Relaxed point defects in B6P (R-3m)

Each is one defect in a periodic cell, named by the atoms that it adds and removes. Nearby atoms may have rearranged, and its site needn't be the most stable one. Unless it was free, the lattice is the bulk crystal's, which may come from another functional.

One B vacancy (B95P16, charge +1), loosely relaxed in r2SCAN:
111
Lattice="-5.9799 3.4525 7.8861 -5.9799 -3.4525 -7.8861 0 -6.905 7.8861" pbc="T T T"
P -5.969 -3.465 -6.787
B -6.92 -3.991 -3.356
B -5.043 -3.994 -3.353
B -5.963 -2.386 -3.343
P -6.02 -6.885 -2.806
P -8.947 -1.695 -2.84
P -2.98 -1.732 -2.82
B -5.991 -5.056 -2.299
B -4.572 -2.653 -2.296
B -7.369 -2.635 -2.308
B -4.585 -4.266 -1.625
B -7.384 -4.249 -1.633
B -5.968 -1.84 -1.623
B -5.988 -4.53 -0.579
B -6.918 -2.907 -0.578
B -5.036 -2.914 -0.575
B -6.922 -7.447 0.583
B -5.055 -7.439 0.597
B -5.98 -5.82 0.583
B -9.914 -2.272 0.581
B -8.04 -2.263 0.586
B -3.925 -2.267 0.583
B -2.052 -2.265 0.58
B -8.98 -0.646 0.584
B -2.987 -0.641 0.584
P -8.977 -5.167 1.136
P -2.97 -5.174 1.112
P -5.966 -0.007 1.135
B -5.967 -8.538 1.619
B -4.557 -6.098 1.618
B -8.98 -3.329 1.646
B -2.986 -3.337 1.635
B -10.368 -0.918 1.631
B -7.574 -0.917 1.636
B -4.378 -0.922 1.644
B -1.589 -0.919 1.631
B -7.383 -6.094 1.657
B -7.382 -7.745 2.307
B -4.556 -7.725 2.291
B -5.953 -5.267 2.299
B -10.379 -2.521 2.308
B -7.59 -2.528 2.316
B -4.378 -2.532 2.305
B -1.593 -2.529 2.309
B -8.97 -0.108 2.299
B -2.983 -0.116 2.309
P -5.98 -3.434 2.816
B -6.687 -6.493 3.229
B -5.939 -8.044 3.359
B -4.971 -6.369 3.357
B -8.998 -2.769 3.373
B -2.989 -2.812 3.361
B -9.914 -1.167 3.355
B -8.039 -1.173 3.359
B -3.916 -1.192 3.363
B -2.045 -1.181 3.362
B -3.901 -5.727 4.536
B -2.048 -5.716 4.529
B -9.988 -5.565 4.515
B -3 -4.092 4.527
B -9.117 -4.005 4.539
B -5.039 -0.56 4.523
B -6.922 -0.547 4.519
B -5.977 1.077 4.519
P -6.03 -3.534 5.011
B -7.676 -4.547 5.452
B -8.877 -6.753 5.62
B -2.975 -6.798 5.584
B -4.405 -4.391 5.57
B -1.612 -4.363 5.584
B -10.424 -4.313 5.64
B -6.007 -1.645 5.575
B -7.37 0.799 5.572
B -4.58 0.808 5.577
B -10.347 -5.971 6.202
B -9.003 -3.559 6.229
B -7.379 -0.809 6.245
B -4.588 -0.82 6.249
B -5.979 1.606 6.242
B -7.548 -6.027 6.345
B -4.379 -5.997 6.256
B -1.585 -5.98 6.254
B -3.009 -3.566 6.251
P -5.961 -6.915 6.803
P -8.965 -1.727 6.764
P -2.993 -1.726 6.767
B -2.982 -6.266 7.306
B -8.977 -6.236 7.346
B -8.035 -4.663 7.304
B -9.896 -4.642 7.311
B -3.931 -4.642 7.301
B -2.062 -4.634 7.305
B -5.984 -1.09 7.298
B -6.915 0.537 7.3
B -5.044 0.538 7.301
B -6.905 -3.985 8.449
B -5.042 -3.992 8.465
B -5.978 -2.365 8.462
B -5.973 -5.064 9.519
B -7.367 -2.645 9.517
B -4.585 -2.64 9.515
B -7.369 -4.257 10.184
B -4.582 -4.247 10.196
B -5.977 -1.83 10.189
P -8.951 -5.183 10.708
P -3.002 -5.181 10.716
P -5.988 0.009 10.712
B -5.977 -4.537 11.244
B -6.912 -2.908 11.245
B -5.03 -2.891 11.237
P -5.963 -3.455 14.622

One B vacancy (B95P16, charge +3), loosely relaxed in r2SCAN:
111
Lattice="-5.9799 3.4525 7.8861 -5.9799 -3.4525 -7.8861 0 -6.905 7.8861" pbc="T T T"
P -5.984 -3.475 -6.765
B -6.922 -4.001 -3.364
B -5.042 -3.999 -3.359
B -5.963 -2.398 -3.357
P -6.016 -6.884 -2.83
P -8.951 -1.724 -2.847
P -2.982 -1.731 -2.82
B -5.986 -5.06 -2.303
B -4.572 -2.652 -2.307
B -7.366 -2.643 -2.316
B -7.381 -4.255 -1.637
B -4.588 -4.257 -1.63
B -5.973 -1.844 -1.643
B -5.986 -4.528 -0.582
B -6.914 -2.911 -0.588
B -5.037 -2.905 -0.582
B -6.927 -7.453 0.581
B -5.072 -7.43 0.594
B -5.979 -5.812 0.581
B -9.916 -2.281 0.577
B -8.03 -2.278 0.575
B -3.926 -2.269 0.576
B -2.054 -2.266 0.575
B -8.971 -0.68 0.574
B -2.987 -0.643 0.576
P -8.97 -5.178 1.123
P -2.972 -5.164 1.125
P -5.973 -0.005 1.107
B -5.97 -8.544 1.615
B -4.556 -6.095 1.615
B -8.971 -3.346 1.63
B -2.987 -3.332 1.634
B -10.368 -0.928 1.622
B -7.564 -0.921 1.615
B -4.381 -0.922 1.625
B -1.597 -0.925 1.633
B -7.38 -6.097 1.653
B -7.383 -7.751 2.304
B -4.55 -7.731 2.285
B -5.948 -5.267 2.304
B -10.375 -2.539 2.296
B -7.568 -2.53 2.299
B -4.381 -2.53 2.3
B -1.595 -2.531 2.304
B -8.964 -0.113 2.299
B -2.989 -0.119 2.299
P -5.979 -3.439 2.815
B -6.671 -6.506 3.209
B -8.964 -2.791 3.332
B -8.011 -1.176 3.347
B -5.937 -8.057 3.352
B -4.959 -6.366 3.352
B -2.987 -2.81 3.36
B -9.917 -1.177 3.353
B -3.92 -1.188 3.357
B -2.049 -1.186 3.359
B -3.895 -5.721 4.529
B -2.048 -5.719 4.527
B -2.986 -4.089 4.522
B -6.912 -0.54 4.515
B -5.03 -0.549 4.517
B -5.978 1.077 4.515
B -10.149 -5.727 4.617
B -9.081 -3.885 4.617
P -5.973 -3.47 5.041
B -9.002 -6.801 5.64
B -2.98 -6.798 5.579
B -4.384 -4.382 5.57
B -1.601 -4.369 5.583
B -10.411 -4.344 5.618
B -7.582 -4.339 5.635
B -5.983 -1.614 5.579
B -7.372 0.804 5.567
B -4.583 0.81 5.578
B -4.38 -5.989 6.243
B -2.995 -3.564 6.249
B -7.372 -0.803 6.241
B -4.575 -0.811 6.25
B -5.978 1.608 6.24
B -10.393 -5.975 6.33
B -7.572 -5.986 6.258
B -1.597 -5.981 6.256
B -8.992 -3.547 6.33
P -5.968 -6.911 6.74
P -8.969 -1.69 6.776
P -2.986 -1.729 6.764
B -2.992 -6.267 7.304
B -8.961 -6.247 7.332
B -8.036 -4.65 7.331
B -9.917 -4.631 7.33
B -3.926 -4.639 7.298
B -2.062 -4.635 7.304
B -5.976 -1.081 7.299
B -6.914 0.54 7.299
B -5.041 0.538 7.299
B -6.887 -3.976 8.46
B -5.032 -3.991 8.462
B -5.972 -2.357 8.464
B -5.974 -5.073 9.502
B -7.37 -2.642 9.509
B -4.577 -2.642 9.517
B -7.373 -4.264 10.185
B -4.582 -4.264 10.186
B -5.979 -1.829 10.182
P -8.951 -5.189 10.715
P -3.001 -5.187 10.704
P -5.987 0.004 10.707
B -5.977 -4.557 11.233
B -6.928 -2.907 11.24
B -5.057 -2.925 11.221
P -6.012 -3.469 14.663

One B vacancy (B95P16, charge -3), loosely relaxed in r2SCAN:
111
Lattice="-5.9799 3.4525 7.8861 -5.9799 -3.4525 -7.8861 0 -6.905 7.8861" pbc="T T T"
P -5.976 -3.43 -6.754
B -6.918 -4 -3.352
B -5.042 -3.995 -3.354
B -5.97 -2.369 -3.364
P -5.978 -6.905 -2.813
P -8.963 -1.729 -2.841
P -2.988 -1.726 -2.832
B -5.983 -5.064 -2.298
B -7.371 -2.652 -2.308
B -4.579 -2.65 -2.305
B -7.384 -4.264 -1.623
B -4.588 -4.26 -1.627
B -5.976 -1.846 -1.636
B -5.979 -4.562 -0.561
B -6.912 -2.918 -0.582
B -5.041 -2.914 -0.582
B -6.925 -7.414 0.612
B -5.064 -7.434 0.578
B -6.012 -5.832 0.611
B -9.914 -2.271 0.583
B -8.039 -2.274 0.586
B -3.929 -2.273 0.586
B -2.052 -2.265 0.586
B -8.973 -0.642 0.584
B -2.984 -0.637 0.587
P -8.904 -5.217 1.13
P -3.008 -5.191 1.137
P -5.977 -0.002 1.114
B -6 -8.501 1.635
B -4.608 -6.089 1.635
B -8.985 -3.373 1.615
B -2.989 -3.342 1.635
B -10.369 -0.917 1.631
B -7.575 -0.924 1.636
B -4.38 -0.921 1.631
B -1.588 -0.916 1.636
B -7.351 -7.674 2.304
B -4.59 -7.707 2.313
B -6 -5.333 2.303
B -10.365 -2.531 2.298
B -7.574 -2.542 2.307
B -4.396 -2.535 2.308
B -1.595 -2.529 2.311
B -8.97 -0.109 2.308
B -2.99 -0.1 2.309
P -5.978 -3.506 2.791
B -8.971 -2.818 3.346
B -5.99 -7.987 3.376
B -6.897 -6.375 3.351
B -5.048 -6.354 3.375
B -2.991 -2.81 3.358
B -9.906 -1.189 3.355
B -8.029 -1.185 3.352
B -3.927 -1.182 3.355
B -2.05 -1.179 3.359
B -9.902 -5.72 4.523
B -8.01 -5.731 4.512
B -3.923 -5.728 4.521
B -2.052 -5.718 4.531
B -8.966 -4.097 4.523
B -2.986 -4.091 4.533
B -6.921 -0.542 4.522
B -5.052 -0.535 4.522
B -5.981 1.087 4.522
P -5.973 -3.457 5.041
B -8.967 -6.789 5.573
B -2.984 -6.791 5.58
B -10.359 -4.375 5.576
B -7.572 -4.373 5.573
B -4.378 -4.373 5.578
B -1.596 -4.369 5.587
B -5.981 -1.614 5.574
B -7.378 0.807 5.574
B -4.582 0.809 5.575
B -10.362 -5.985 6.25
B -7.58 -5.979 6.249
B -4.379 -5.983 6.249
B -8.966 -3.567 6.25
B -7.38 -0.808 6.248
B -4.582 -0.806 6.244
B -5.98 1.618 6.248
B -1.594 -5.978 6.258
B -2.989 -3.555 6.262
P -5.981 -6.903 6.75
P -8.974 -1.726 6.777
P -3.005 -1.717 6.816
B -8.97 -6.26 7.302
B -2.986 -6.259 7.303
B -9.91 -4.634 7.311
B -8.032 -4.635 7.303
B -3.917 -4.636 7.304
B -2.027 -4.622 7.325
B -5.983 -1.082 7.297
B -6.916 0.541 7.298
B -5.044 0.544 7.297
B -6.918 -3.991 8.471
B -5.038 -3.984 8.473
B -5.978 -2.362 8.471
B -5.975 -5.061 9.522
B -7.378 -2.645 9.517
B -4.56 -2.615 9.502
B -7.379 -4.26 10.195
B -4.573 -4.252 10.194
B -5.979 -1.84 10.185
P -8.991 -5.164 10.695
P -2.941 -5.151 10.684
P -5.98 0.001 10.712
B -5.976 -4.536 11.238
B -6.912 -2.909 11.242
B -5.033 -2.904 11.233
P -5.98 -3.446 14.661

One B vacancy (B95P16, charge +2, atomic moments summing to 0.6 μB), loosely relaxed in r2SCAN:
111
Lattice="-5.9799 3.4525 7.8861 -5.9799 -3.4525 -7.8861 0 -6.905 7.8861" pbc="T T T"
P -5.98 -3.476 -6.775
B -6.923 -3.992 -3.362
B -5.042 -3.997 -3.358
B -5.961 -2.391 -3.352
P -8.942 -1.693 -2.86
P -6.024 -6.88 -2.815
P -2.979 -1.733 -2.819
B -5.992 -5.054 -2.303
B -4.571 -2.652 -2.303
B -7.368 -2.632 -2.314
B -4.586 -4.262 -1.631
B -7.384 -4.248 -1.637
B -5.969 -1.842 -1.635
B -5.987 -4.527 -0.582
B -6.915 -2.908 -0.585
B -5.036 -2.91 -0.579
B -6.922 -7.452 0.578
B -5.063 -7.434 0.594
B -5.978 -5.816 0.579
B -9.914 -2.276 0.576
B -8.033 -2.272 0.578
B -3.926 -2.27 0.581
B -2.053 -2.267 0.579
B -8.972 -0.668 0.572
B -2.987 -0.644 0.581
P -8.975 -5.177 1.123
P -2.971 -5.169 1.11
P -5.967 -0.008 1.131
B -5.967 -8.543 1.614
B -4.555 -6.098 1.615
B -8.975 -3.343 1.629
B -2.987 -3.337 1.634
B -10.366 -0.928 1.627
B -7.569 -0.924 1.627
B -4.379 -0.924 1.636
B -1.594 -0.924 1.635
B -7.382 -6.097 1.651
B -7.382 -7.75 2.298
B -4.552 -7.73 2.286
B -5.949 -5.27 2.3
B -10.376 -2.538 2.299
B -7.578 -2.536 2.305
B -4.38 -2.533 2.305
B -1.595 -2.531 2.308
B -8.967 -0.118 2.301
B -2.986 -0.118 2.304
P -5.981 -3.442 2.82
B -6.678 -6.503 3.213
B -8.977 -2.807 3.342
B -5.937 -8.052 3.352
B -4.965 -6.369 3.353
B -2.988 -2.813 3.362
B -9.913 -1.184 3.357
B -8.024 -1.183 3.355
B -3.917 -1.189 3.361
B -2.049 -1.184 3.362
B -3.901 -5.725 4.535
B -2.051 -5.72 4.529
B -2.993 -4.093 4.525
B -6.914 -0.542 4.517
B -5.03 -0.544 4.52
B -5.978 1.083 4.517
B -10.083 -5.655 4.57
B -9.125 -3.996 4.566
P -5.986 -3.483 5.034
B -2.98 -6.799 5.584
B -8.942 -6.731 5.572
B -7.583 -4.414 5.611
B -4.392 -4.386 5.573
B -1.608 -4.369 5.584
B -10.435 -4.339 5.639
B -5.985 -1.618 5.577
B -7.37 0.803 5.57
B -4.578 0.823 5.577
B -7.371 -0.804 6.242
B -4.575 -0.807 6.249
B -5.979 1.609 6.243
B -10.384 -5.967 6.275
B -7.546 -5.99 6.312
B -4.379 -5.993 6.252
B -1.593 -5.981 6.257
B -8.986 -3.565 6.267
B -3.002 -3.565 6.25
P -5.962 -6.915 6.774
P -8.965 -1.713 6.755
P -2.988 -1.727 6.769
B -2.988 -6.267 7.307
B -8.958 -6.249 7.323
B -9.905 -4.637 7.322
B -8.044 -4.648 7.337
B -3.93 -4.64 7.302
B -2.063 -4.635 7.305
B -5.977 -1.082 7.3
B -6.914 0.54 7.3
B -5.04 0.541 7.299
B -6.903 -3.979 8.465
B -5.042 -3.99 8.466
B -5.976 -2.359 8.464
B -5.977 -5.067 9.515
B -7.372 -2.643 9.515
B -4.585 -2.64 9.52
B -7.374 -4.259 10.188
B -4.586 -4.252 10.192
B -5.985 -1.83 10.187
P -8.952 -5.19 10.708
P -3.001 -5.182 10.705
P -5.988 0.004 10.71
B -5.98 -4.542 11.241
B -6.925 -2.908 11.242
B -5.063 -2.908 11.236
P -5.991 -3.462 14.647

One B vacancy (B95P16, charge -2, atomic moments summing to 0.6 μB), loosely relaxed in r2SCAN:
111
Lattice="-5.9799 3.4525 7.8861 -5.9799 -3.4525 -7.8861 0 -6.905 7.8861" pbc="T T T"
P -5.972 -3.447 -6.761
B -6.915 -4.001 -3.351
B -5.964 -2.376 -3.356
B -5.041 -4.002 -3.348
P -5.981 -6.904 -2.822
P -8.964 -1.732 -2.833
P -2.992 -1.724 -2.826
B -5.985 -5.068 -2.29
B -4.579 -2.654 -2.297
B -7.37 -2.65 -2.309
B -7.388 -4.26 -1.627
B -4.593 -4.264 -1.614
B -5.976 -1.844 -1.636
B -5.999 -4.542 -0.552
B -6.916 -2.909 -0.583
B -5.045 -2.91 -0.576
B -5.098 -7.415 0.585
B -9.911 -2.273 0.58
B -8.039 -2.27 0.581
B -3.931 -2.271 0.59
B -2.056 -2.264 0.586
B -8.972 -0.641 0.579
B -2.987 -0.636 0.59
B -6.966 -7.447 0.659
B -6.006 -5.78 0.66
P -8.906 -5.214 1.081
P -2.991 -5.187 1.128
P -5.976 -0.002 1.111
B -8.974 -3.373 1.609
B -2.99 -3.341 1.638
B -10.364 -0.922 1.63
B -7.574 -0.924 1.632
B -4.381 -0.921 1.636
B -1.59 -0.917 1.638
B -5.982 -8.524 1.66
B -4.579 -6.093 1.661
B -7.347 -7.74 2.329
B -4.583 -7.711 2.314
B -5.939 -5.302 2.333
B -10.362 -2.536 2.296
B -7.572 -2.542 2.303
B -4.391 -2.532 2.314
B -1.595 -2.53 2.311
B -8.967 -0.112 2.305
B -2.991 -0.107 2.313
P -5.972 -3.483 2.819
B -6.89 -6.377 3.307
B -8.97 -2.819 3.34
B -8.029 -1.187 3.35
B -5.976 -8.011 3.369
B -5.018 -6.355 3.37
B -2.989 -2.811 3.362
B -9.903 -1.191 3.355
B -3.927 -1.183 3.36
B -2.049 -1.181 3.362
B -9.907 -5.72 4.512
B -8.034 -5.718 4.478
B -3.913 -5.73 4.529
B -2.044 -5.716 4.538
B -8.969 -4.094 4.512
B -2.982 -4.094 4.535
B -6.923 -0.542 4.52
B -5.054 -0.534 4.522
B -5.982 1.089 4.52
P -5.971 -3.452 5.052
B -8.971 -6.789 5.56
B -2.98 -6.79 5.588
B -10.364 -4.372 5.564
B -7.575 -4.37 5.56
B -4.379 -4.374 5.577
B -1.593 -4.365 5.596
B -5.986 -1.61 5.576
B -7.378 0.808 5.57
B -4.588 0.811 5.576
B -10.367 -5.982 6.241
B -7.578 -5.981 6.23
B -4.381 -5.985 6.249
B -8.971 -3.565 6.241
B -7.383 -0.804 6.247
B -4.591 -0.801 6.24
B -5.984 1.619 6.247
B -1.593 -5.973 6.271
B -2.993 -3.554 6.259
P -5.984 -6.902 6.754
P -8.975 -1.729 6.775
P -3.012 -1.712 6.786
B -8.973 -6.26 7.293
B -2.991 -6.258 7.309
B -9.933 -4.621 7.294
B -8.034 -4.633 7.293
B -3.927 -4.638 7.302
B -2.054 -4.617 7.333
B -5.986 -1.079 7.297
B -6.92 0.544 7.297
B -5.047 0.546 7.297
B -6.919 -3.992 8.465
B -5.042 -3.985 8.467
B -5.976 -2.363 8.466
B -5.975 -5.062 9.518
B -7.372 -2.646 9.516
B -4.554 -2.624 9.495
B -7.375 -4.26 10.191
B -4.572 -4.254 10.189
B -5.973 -1.841 10.182
P -8.978 -5.172 10.701
P -2.958 -5.167 10.707
P -5.979 0 10.706
B -5.975 -4.536 11.235
B -6.908 -2.91 11.241
B -5.031 -2.904 11.226
P -5.979 -3.444 14.661

One P vacancy (B96P15, charge +1), loosely relaxed in r2SCAN:
111
Lattice="-5.9799 3.4525 7.8861 -5.9799 -3.4525 -7.8861 0 -6.905 7.8861" pbc="T T T"
B -6.91 -3.993 -3.361
B -5.052 -3.99 -3.361
B -5.978 -2.378 -3.361
P -5.977 -6.911 -2.817
P -8.968 -1.728 -2.811
P -2.984 -1.726 -2.813
B -5.979 -5.069 -2.31
B -7.374 -2.649 -2.312
B -4.58 -2.646 -2.311
B -7.377 -4.262 -1.639
B -4.583 -4.26 -1.638
B -5.978 -1.839 -1.639
B -5.979 -4.542 -0.588
B -6.918 -2.911 -0.589
B -5.036 -2.909 -0.588
B -6.926 -7.468 0.57
B -5.03 -7.466 0.573
B -5.98 -5.83 0.575
B -9.929 -2.268 0.572
B -8.043 -2.263 0.577
B -3.922 -2.265 0.575
B -2.031 -2.27 0.572
B -8.982 -0.626 0.573
B -2.976 -0.627 0.57
P -8.973 -5.186 1.109
P -2.98 -5.185 1.111
P -5.977 0.005 1.108
B -7.379 -6.107 1.626
B -4.578 -6.103 1.63
B -8.977 -3.343 1.628
B -2.984 -3.342 1.63
B -7.574 -0.913 1.628
B -4.381 -0.915 1.626
B -5.975 -8.412 1.655
B -10.27 -0.976 1.658
B -1.683 -0.978 1.654
B -7.392 -7.721 2.313
B -4.562 -7.718 2.315
B -5.98 -5.306 2.297
B -10.381 -2.549 2.316
B -7.585 -2.527 2.299
B -4.375 -2.527 2.297
B -1.577 -2.549 2.315
B -8.963 -0.095 2.316
B -2.99 -0.097 2.313
P -5.98 -3.452 2.808
B -5.979 -8.004 3.361
B -6.918 -6.367 3.359
B -5.037 -6.36 3.363
B -8.969 -2.818 3.359
B -2.99 -2.816 3.361
B -9.913 -1.183 3.359
B -8.024 -1.182 3.359
B -3.925 -1.184 3.358
B -2.038 -1.179 3.36
B -9.92 -5.73 4.531
B -8.042 -5.725 4.528
B -3.922 -5.727 4.527
B -2.043 -5.726 4.53
B -8.975 -4.097 4.529
B -2.981 -4.098 4.528
B -6.919 -0.538 4.527
B -5.043 -0.531 4.528
B -5.978 1.097 4.531
P -5.977 -3.456 5.058
B -8.976 -6.793 5.586
B -2.984 -6.793 5.585
B -10.366 -4.378 5.585
B -7.572 -4.373 5.572
B -4.383 -4.375 5.571
B -1.589 -4.377 5.586
B -5.979 -1.615 5.571
B -7.372 0.807 5.584
B -4.585 0.812 5.586
B -7.574 -5.984 6.248
B -4.387 -5.986 6.247
B -8.966 -3.566 6.248
B -2.989 -3.566 6.248
B -7.375 -0.81 6.247
B -4.585 -0.807 6.248
B -10.38 -5.994 6.271
B -1.583 -5.992 6.27
B -5.98 1.628 6.27
P -5.981 -6.903 6.758
P -8.969 -1.727 6.76
P -2.994 -1.727 6.756
B -8.968 -6.253 7.299
B -2.993 -6.253 7.298
B -9.889 -4.643 7.299
B -8.022 -4.632 7.299
B -3.93 -4.636 7.299
B -2.062 -4.64 7.299
B -5.98 -1.095 7.298
B -6.904 0.527 7.298
B -5.049 0.535 7.299
B -6.915 -3.997 8.466
B -5.045 -3.993 8.466
B -5.977 -2.371 8.466
B -5.978 -5.066 9.52
B -7.371 -2.65 9.518
B -4.583 -2.648 9.52
B -7.37 -4.259 10.192
B -4.587 -4.257 10.193
B -5.977 -1.846 10.192
P -8.956 -5.172 10.723
P -3.001 -5.173 10.724
P -5.98 -0.016 10.726
B -5.978 -4.536 11.247
B -6.912 -2.915 11.246
B -5.041 -2.912 11.247
P -5.984 -3.452 14.702

One P vacancy (B96P15, charge -1), loosely relaxed in r2SCAN:
111
Lattice="-5.9799 3.4525 7.8861 -5.9799 -3.4525 -7.8861 0 -6.905 7.8861" pbc="T T T"
B -6.914 -3.993 -3.337
B -5.05 -3.99 -3.338
B -5.979 -2.374 -3.336
P -5.975 -6.916 -2.815
P -8.974 -1.725 -2.821
P -2.981 -1.727 -2.822
B -5.979 -5.07 -2.294
B -7.377 -2.647 -2.293
B -4.579 -2.645 -2.292
B -7.375 -4.261 -1.618
B -4.584 -4.259 -1.618
B -5.978 -1.841 -1.617
B -5.979 -4.554 -0.568
B -6.928 -2.906 -0.567
B -5.027 -2.904 -0.567
B -6.911 -7.53 0.591
B -5.046 -7.528 0.592
B -5.979 -5.868 0.583
B -9.972 -2.225 0.589
B -8.076 -2.243 0.585
B -3.889 -2.246 0.583
B -1.985 -2.225 0.592
B -9.042 -0.61 0.59
B -2.915 -0.609 0.592
P -8.966 -5.181 1.11
P -2.986 -5.182 1.113
P -5.977 -0.003 1.111
B -7.374 -6.137 1.627
B -4.583 -6.133 1.631
B -9.002 -3.323 1.629
B -2.961 -3.323 1.632
B -7.605 -0.901 1.629
B -4.353 -0.904 1.627
B -5.977 -8.588 1.702
B -10.428 -0.886 1.695
B -1.533 -0.889 1.702
B -7.37 -7.746 2.323
B -4.584 -7.745 2.323
B -5.978 -5.315 2.296
B -10.396 -2.514 2.321
B -7.594 -2.52 2.299
B -4.367 -2.523 2.297
B -1.565 -2.516 2.323
B -9.002 -0.099 2.322
B -2.957 -0.102 2.324
P -5.981 -3.453 2.804
B -5.979 -8.003 3.381
B -6.912 -6.371 3.36
B -5.043 -6.37 3.363
B -8.976 -2.804 3.36
B -2.986 -2.806 3.363
B -9.918 -1.18 3.377
B -8.04 -1.182 3.36
B -3.918 -1.187 3.36
B -2.039 -1.179 3.382
B -9.89 -5.714 4.502
B -8.031 -5.716 4.516
B -3.928 -5.721 4.517
B -2.068 -5.712 4.503
B -8.965 -4.092 4.517
B -2.991 -4.097 4.517
B -6.92 -0.548 4.517
B -5.047 -0.546 4.516
B -5.977 1.064 4.503
P -5.975 -3.456 5.056
B -8.976 -6.786 5.569
B -2.981 -6.788 5.571
B -10.36 -4.385 5.568
B -7.569 -4.37 5.57
B -4.383 -4.376 5.569
B -1.594 -4.382 5.57
B -5.982 -1.618 5.569
B -7.364 0.807 5.569
B -4.591 0.806 5.569
B -10.399 -6.007 6.209
B -7.58 -5.986 6.25
B -4.378 -5.991 6.249
B -1.559 -6.004 6.214
B -8.973 -3.57 6.249
B -2.982 -3.571 6.248
B -7.376 -0.802 6.249
B -4.586 -0.802 6.249
B -5.977 1.649 6.21
P -5.981 -6.898 6.761
P -8.967 -1.729 6.772
P -2.997 -1.728 6.765
B -8.993 -6.252 7.288
B -2.964 -6.252 7.291
B -9.904 -4.667 7.289
B -2.048 -4.664 7.291
B -8.03 -4.636 7.292
B -3.922 -4.641 7.292
B -5.981 -1.086 7.291
B -6.89 0.552 7.29
B -5.062 0.555 7.289
B -6.917 -3.998 8.458
B -5.042 -3.994 8.459
B -5.976 -2.369 8.459
B -5.977 -5.065 9.512
B -7.37 -2.65 9.511
B -4.582 -2.649 9.513
B -7.371 -4.26 10.188
B -4.583 -4.259 10.19
B -5.976 -1.844 10.189
P -8.961 -5.173 10.726
P -2.992 -5.176 10.731
P -5.982 -0.007 10.727
B -5.978 -4.544 11.238
B -6.915 -2.912 11.239
B -5.034 -2.909 11.239
P -5.982 -3.457 14.612

One P vacancy (B96P15, charge -2, atomic moments summing to 0.5 μB), loosely relaxed in r2SCAN:
111
Lattice="-5.9799 3.4525 7.8861 -5.9799 -3.4525 -7.8861 0 -6.905 7.8861" pbc="T T T"
B -5.04 -3.996 -3.353
B -6.918 -3.987 -3.338
B -5.987 -2.375 -3.338
P -5.975 -6.914 -2.829
P -8.975 -1.724 -2.811
P -2.981 -1.728 -2.826
B -5.977 -5.07 -2.303
B -7.374 -2.649 -2.288
B -4.579 -2.648 -2.302
B -7.369 -4.263 -1.619
B -4.582 -4.261 -1.627
B -5.973 -1.846 -1.619
B -5.973 -4.563 -0.573
B -6.905 -2.919 -0.564
B -5.017 -2.905 -0.572
B -5.087 -7.571 0.599
B -6.941 -7.535 0.602
B -5.987 -5.884 0.582
B -8.036 -2.266 0.588
B -9.925 -2.248 0.588
B -3.881 -2.233 0.581
B -1.969 -2.167 0.598
B -8.994 -0.638 0.589
B -2.929 -0.581 0.602
P -8.968 -5.187 1.119
P -2.991 -5.179 1.122
P -5.973 0.001 1.117
B -4.598 -6.167 1.628
B -7.382 -6.134 1.628
B -8.966 -3.34 1.633
B -2.94 -3.293 1.628
B -7.57 -0.924 1.634
B -4.362 -0.9 1.629
B -6.11 -8.701 1.7
B -10.362 -0.919 1.663
B -1.507 -0.715 1.698
B -4.639 -7.803 2.307
B -7.402 -7.728 2.329
B -5.98 -5.326 2.296
B -10.352 -2.525 2.31
B -7.563 -2.539 2.305
B -4.358 -2.517 2.296
B -1.543 -2.437 2.306
B -8.967 -0.131 2.311
B -2.992 -0.084 2.329
P -5.96 -3.465 2.803
B -6.015 -8.019 3.374
B -6.921 -6.367 3.36
B -5.054 -6.398 3.354
B -8.952 -2.818 3.362
B -2.967 -2.782 3.353
B -9.894 -1.192 3.362
B -8.015 -1.197 3.363
B -3.928 -1.182 3.361
B -2.045 -1.14 3.373
B -9.893 -5.715 4.508
B -8.033 -5.714 4.52
B -3.932 -5.729 4.508
B -2.071 -5.71 4.506
B -8.961 -4.097 4.523
B -2.985 -4.088 4.508
B -6.912 -0.55 4.523
B -5.049 -0.546 4.521
B -5.978 1.067 4.508
P -5.977 -3.455 5.055
B -8.977 -6.786 5.574
B -2.983 -6.786 5.57
B -10.362 -4.388 5.571
B -7.571 -4.372 5.577
B -4.385 -4.374 5.558
B -1.594 -4.382 5.57
B -5.98 -1.615 5.578
B -7.361 0.809 5.571
B -4.592 0.809 5.574
B -10.4 -6.013 6.217
B -4.382 -5.988 6.24
B -1.559 -6.005 6.221
B -2.986 -3.569 6.241
B -5.973 1.654 6.216
B -7.58 -5.987 6.252
B -8.978 -3.575 6.258
B -7.374 -0.795 6.258
B -4.586 -0.8 6.253
P -5.98 -6.902 6.762
P -8.967 -1.728 6.77
P -2.993 -1.728 6.763
B -8.984 -6.266 7.293
B -2.977 -6.243 7.29
B -9.919 -4.679 7.297
B -2.062 -4.659 7.29
B -8.037 -4.641 7.299
B -3.929 -4.637 7.284
B -5.98 -1.077 7.299
B -6.888 0.571 7.297
B -5.046 0.556 7.294
B -6.924 -3.996 8.462
B -5.05 -3.99 8.461
B -5.982 -2.364 8.463
B -5.988 -5.061 9.516
B -7.377 -2.646 9.513
B -4.591 -2.642 9.517
B -7.389 -4.258 10.19
B -4.6 -4.25 10.197
B -5.987 -1.829 10.19
P -8.984 -5.195 10.709
P -3.016 -5.164 10.736
P -5.974 0.022 10.709
B -5.991 -4.538 11.241
B -6.924 -2.907 11.24
B -5.045 -2.9 11.241
P -5.974 -3.456 14.639
